Relaxed point defects in CdTe (P63mc)

Each is one defect in a periodic cell, named by the atoms that it adds and removes. Nearby atoms may have rearranged, and its site needn't be the most stable one. Unless it was free, the lattice is the bulk crystal's, which may come from another functional.

Sb in place of one Te atom (Cd24SbTe23, charge +1), relaxed in r2SCAN+rVV10:
48
Lattice="9.2092 0 -7.5495 -4.6046 7.9754 -7.5495 4.6046 7.9754 7.5495" pbc="T T T"
Cd 4.609 5.386 -11.328
Cd 2.051 9.219 -11.189
Te 4.591 5.296 -8.517
Te 2.381 9.304 -8.463
Te 6.927 9.296 -8.493
Cd 2.288 6.61 -7.59
Cd 6.898 6.63 -7.598
Cd 6.942 14.573 -7.621
Cd 0.034 10.583 -7.528
Cd 4.686 10.618 -7.477
Te 4.63 2.722 -4.767
Sb 9.71 3.179 -4.802
Te 2.332 6.648 -4.773
Te -2.366 6.761 -4.779
Te 6.778 6.805 -4.774
Te 6.917 14.681 -4.774
Te 0.245 10.47 -4.72
Te 4.633 10.701 -4.66
Te 9.21 10.69 -4.747
Cd -0.042 5.415 -3.967
Cd 4.593 5.359 -3.756
Cd -2.19 9.41 -3.779
Cd -0.026 13.096 -3.81
Cd 4.554 13.381 -3.804
Cd 2.352 1.382 -3.734
Cd 6.93 9.404 -3.708
Cd 2.48 9.207 -3.629
Cd 11.572 9.913 -3.563
Cd 8.591 5.287 -3.396
Te -0.107 5.315 -1.157
Te 0.001 13.235 -0.986
Te 4.566 13.309 -0.976
Te 2.311 1.36 -0.947
Te 4.618 5.263 -0.947
Te 6.912 9.298 -0.91
Te 11.59 9.306 -0.874
Te 2.324 9.147 -0.815
Te 9.124 5.348 -0.711
Cd 4.581 10.639 -0.084
Cd 0.053 2.776 0.041
Cd 2.21 6.414 -0.045
Cd 0.038 10.581 -0.036
Cd 9.23 10.613 -0.047
Cd 2.255 14.644 -0.049
Cd 6.788 6.686 0.122
Te 1.974 5.727 2.724
Te 4.696 10.681 2.747
Te 6.778 6.699 2.916

Sb in place of one Te atom (Cd24SbTe23, charge +3), relaxed in r2SCAN+rVV10:
48
Lattice="9.2092 0 -7.5495 -4.6046 7.9754 -7.5495 4.6046 7.9754 7.5495" pbc="T T T"
Cd 4.582 5.333 -11.266
Cd 1.76 9 -11.206
Cd 7.109 9.039 -10.855
Te 4.553 5.278 -8.479
Te 2.397 9.244 -8.54
Te 6.948 9.28 -8.174
Cd 2.255 6.59 -7.583
Cd 4.601 10.651 -7.563
Cd 6.843 6.533 -7.53
Cd 9.272 10.663 -7.399
Sb 10.775 3.305 -4.975
Te -0.187 10.615 -4.93
Te 4.552 2.728 -4.793
Te 2.219 6.61 -4.773
Te -2.411 6.718 -4.77
Te 6.884 14.53 -4.773
Te 6.721 6.707 -4.729
Te 4.421 10.691 -4.747
Te 9.135 10.612 -4.603
Cd -0.106 5.299 -3.932
Cd 6.718 9.378 -3.759
Cd 4.528 13.325 -3.763
Cd 4.496 5.327 -3.711
Cd 2.369 9.135 -3.678
Cd 0.113 13.213 -3.684
Cd 8.96 5.935 -3.413
Cd 11.511 9.869 -3.392
Te 2.39 1.205 -1.127
Te -0.117 5.33 -1.106
Te 6.918 9.272 -0.961
Te 4.566 13.265 -0.962
Te 4.532 5.285 -0.928
Te 2.254 9.295 -0.908
Te -0.041 13.245 -0.916
Te 9.174 5.37 -0.779
Te 11.736 9.425 -0.677
Cd 4.656 2.569 -0.257
Cd 2.169 6.601 -0.172
Cd 4.608 10.601 -0.105
Cd 9.234 10.584 -0.061
Cd 2.27 14.579 -0.053
Cd 0.407 2.812 -0.036
Cd 6.779 6.646 0.008
Cd 11.533 6.704 -0.041
Te 2.157 6.098 2.698
Te 4.54 10.604 2.726
Te 6.841 6.657 2.804
Cd 6.86 9.336 3.639

Sb in place of one Te atom (Cd24SbTe23, charge +2, atomic moments summing to 0.5 μB), loosely relaxed in r2SCAN+rVV10:
48
Lattice="9.2092 0 -7.5495 -4.6046 7.9754 -7.5495 4.6046 7.9754 7.5495" pbc="T T T"
Cd 4.628 5.354 -11.302
Cd 1.851 9.058 -11.162
Te 4.568 5.296 -8.501
Te 2.349 9.288 -8.475
Te 6.921 9.302 -8.415
Cd 2.271 6.607 -7.569
Cd 6.867 6.615 -7.597
Cd 0.027 10.594 -7.556
Cd 4.637 10.607 -7.487
Sb 9.964 3.241 -4.897
Te 4.586 2.716 -4.764
Te 2.338 6.637 -4.761
Te 6.8 6.731 -4.772
Te -2.376 6.772 -4.767
Te 6.919 14.594 -4.774
Te 0.199 10.516 -4.739
Te 4.604 10.67 -4.68
Te 9.179 10.66 -4.716
Cd -0.039 5.395 -3.992
Cd 4.563 13.334 -3.78
Cd 2.304 1.379 -3.744
Cd 4.587 5.338 -3.734
Cd 2.425 9.208 -3.67
Cd 6.884 9.361 -3.718
Cd 0.07 13.123 -3.727
Cd -2.106 9.336 -3.635
Cd 11.544 9.909 -3.534
Cd 8.815 5.511 -3.413
Te -0.129 5.348 -1.179
Te 4.56 13.306 -0.962
Te 2.305 1.36 -0.944
Te 4.601 5.275 -0.935
Te 2.304 9.211 -0.858
Te 6.907 9.294 -0.924
Te -0.006 13.253 -0.941
Te 11.584 9.323 -0.839
Te 9.132 5.339 -0.726
Cd 2.19 6.5 -0.173
Cd 11.536 6.622 -0.057
Cd 4.588 10.634 -0.085
Cd 0.051 2.813 -0.028
Cd 0.038 10.606 0.01
Cd 9.21 10.617 -0.041
Cd 2.265 14.649 -0.035
Cd 6.783 6.687 0.097
Te 2.093 5.748 2.63
Te 4.649 10.662 2.743
Te 6.822 6.691 2.895

Sb in place of one Te atom (Cd48SbTe47, charge -1), relaxed in r2SCAN+rVV10:
96
Lattice="0 0 15.099 13.8138 7.9754 0 0 15.9508 0" pbc="T T T"
Cd 2.253 6.614 0.021
Cd 6.873 6.62 0.01
Cd 11.484 6.65 0.031
Cd 4.577 10.614 0.007
Cd 9.203 10.599 0.017
Cd 2.274 14.63 0.017
Cd 6.886 14.596 0.011
Cd 11.507 14.588 0.032
Cd 4.551 18.571 0.03
Cd 9.18 18.586 0.012
Cd 13.785 18.594 0.012
Cd 13.783 10.621 0.117
Sb 0.033 2.679 2.835
Te 2.313 6.684 2.843
Te 6.92 6.659 2.837
Te 9.224 10.631 2.842
Te 0.021 10.662 2.838
Te 4.63 10.651 2.831
Te 2.348 14.634 2.841
Te 6.941 14.634 2.838
Te 11.55 14.657 2.849
Te 4.64 18.605 2.849
Te 9.236 18.627 2.835
Te 11.509 6.67 2.85
Cd 2.243 1.392 3.744
Cd 0.033 5.235 3.747
Cd 11.627 9.382 3.743
Cd 4.606 5.323 3.754
Cd 9.23 5.334 3.773
Cd 2.329 9.329 3.768
Cd 6.932 9.323 3.768
Cd 0.024 13.339 3.755
Cd 4.633 13.31 3.767
Cd 9.26 13.296 3.755
Cd 6.939 17.297 3.772
Cd 11.539 17.299 3.772
Te 4.576 5.295 6.593
Te 2.274 9.287 6.601
Te 6.877 9.284 6.601
Te 11.468 9.277 6.599
Te 4.58 13.272 6.601
Te 9.184 13.271 6.593
Te 13.79 13.286 6.604
Te 2.289 17.25 6.602
Te 6.884 17.258 6.605
Te 11.486 17.263 6.604
Te 9.178 21.244 6.606
Te 13.787 21.251 6.593
Cd 11.481 6.632 7.546
Cd 4.575 10.612 7.55
Cd 13.78 10.605 7.517
Cd 11.491 14.592 7.545
Cd 4.569 18.581 7.55
Cd 2.27 6.62 7.55
Cd 6.872 6.621 7.551
Cd 9.185 10.608 7.55
Cd 2.273 14.604 7.551
Cd 6.883 14.595 7.551
Cd 9.182 18.584 7.556
Cd 13.785 18.593 7.551
Te 0.021 2.678 10.36
Te 4.635 2.679 10.38
Te 2.334 6.666 10.38
Te 6.932 6.663 10.383
Te 11.535 6.659 10.376
Te 0.023 10.652 10.383
Te 4.63 10.652 10.381
Te 9.227 10.657 10.38
Te 2.325 14.632 10.38
Te 6.932 14.639 10.383
Te 11.527 14.644 10.374
Te 9.234 18.626 10.388
Cd 2.325 1.352 11.322
Cd 0.025 5.336 11.32
Cd 4.631 5.335 11.343
Cd 9.239 5.339 11.341
Cd 2.329 9.323 11.336
Cd 6.936 9.325 11.335
Cd 11.54 9.325 11.326
Cd 0.025 13.315 11.34
Cd 4.63 13.314 11.336
Cd 9.239 13.312 11.342
Cd 6.931 17.3 11.34
Cd 11.539 17.296 11.341
Te 2.262 1.322 14.128
Te 11.498 9.293 14.134
Te 13.787 13.265 14.129
Te 4.571 5.291 14.168
Te 2.276 9.285 14.16
Te 6.884 9.286 14.16
Te 4.576 13.279 14.16
Te 9.194 13.271 14.165
Te 6.876 17.263 14.164
Te 11.486 17.257 14.166
Te 9.188 21.251 14.165
Te 13.787 21.258 14.165

Sb in place of one Te atom (Cd48SbTe47, atomic moments summing to 0.6 μB), relaxed in r2SCAN+rVV10:
96
Lattice="0 0 15.099 13.8138 7.9754 0 0 15.9508 0" pbc="T T T"
Cd 6.889 6.637 0
Cd 11.491 6.663 0.007
Cd 9.209 10.61 0.012
Cd 2.285 14.639 0.003
Cd 11.518 14.601 0.006
Cd 13.791 10.625 0.069
Te 11.475 6.633 2.831
Te 2.339 6.692 2.814
Te 6.915 6.657 2.827
Te 0.005 10.647 2.826
Te 9.215 10.607 2.835
Sb 13.804 10.635 2.81
Te 4.602 10.682 2.824
Te 6.921 14.627 2.827
Te 11.579 14.553 2.837
Te 2.275 14.714 2.835
Te 4.634 18.618 2.82
Te 9.236 18.571 2.825
Cd 2.31 1.45 3.84
Cd 0.134 5.266 3.81
Cd 4.617 5.327 3.766
Cd 2.317 9.348 3.79
Cd 6.899 9.321 3.777
Cd 11.593 9.32 3.758
Cd 4.586 13.349 3.775
Cd 9.231 13.273 3.754
Cd 11.544 17.237 3.771
Cd 6.927 17.278 3.79
Cd 9.194 21.237 3.78
Cd 13.806 21.296 3.757
Te 2.292 1.327 6.647
Te 4.595 5.314 6.593
Te 2.289 9.295 6.609
Te 6.884 9.297 6.602
Te 11.474 9.282 6.601
Te 4.585 13.291 6.598
Te 9.19 13.284 6.584
Te 13.805 13.292 6.625
Te 6.888 17.272 6.608
Te 11.499 17.266 6.596
Te 9.189 21.251 6.605
Te 13.796 21.257 6.588
Cd 13.764 10.618 7.547
Cd 11.482 14.611 7.549
Cd 13.797 18.603 7.549
Cd 4.595 2.668 7.562
Cd 2.297 6.634 7.562
Cd 6.892 6.64 7.553
Cd 4.59 10.63 7.554
Cd 9.19 10.627 7.55
Cd 2.274 14.602 7.557
Cd 6.894 14.611 7.551
Cd 9.196 18.598 7.554
Cd 11.495 22.585 7.555
Te 0.007 2.671 10.367
Te 4.625 2.673 10.38
Te 2.329 6.658 10.379
Te 6.919 6.653 10.377
Te 0.015 10.641 10.374
Te 4.619 10.645 10.378
Te 9.21 10.651 10.371
Te 2.315 14.627 10.377
Te 6.922 14.63 10.376
Te 11.52 14.634 10.371
Te 9.223 18.615 10.376
Te 11.528 22.589 10.375
Cd 2.314 1.346 11.305
Cd 0.017 5.334 11.305
Cd 4.622 5.326 11.337
Cd 9.22 5.326 11.329
Cd 2.317 9.316 11.325
Cd 6.919 9.311 11.328
Cd 11.514 9.309 11.3
Cd 0.016 13.299 11.337
Cd 4.62 13.304 11.327
Cd 9.224 13.304 11.339
Cd 6.921 17.288 11.325
Cd 11.527 17.29 11.327
Te 2.27 1.332 14.122
Te 2.288 9.296 14.148
Te 11.5 9.301 14.117
Te 13.801 13.271 14.117
Te 6.887 17.27 14.149
Te 4.588 5.305 14.155
Te 9.194 5.307 14.152
Te 6.89 9.297 14.151
Te 4.583 13.294 14.154
Te 9.2 13.279 14.162
Te 11.497 17.264 14.154
Te 13.798 21.268 14.16
Cd 4.569 2.637 15.088
Cd 2.27 6.629 15.083
Cd 4.588 10.629 15.094
Cd 6.897 14.612 15.096
Cd 9.192 18.6 15.095
Cd 13.799 18.606 15.096
